Relaxed crystal structures

CaGeN (C2/m), relaxed in r2SCAN:
{"group": "C2/m", "cell": {"a": 6.496, "b": 9.488, "c": 4.173, "beta": 126.45}, "sites": [["Ca", "4g", 0, 0.2015, 0], ["Ge", "4i", 0.3533, 0, 0.6223], ["N", "4h", 0, 0.3385, 0.5]]}
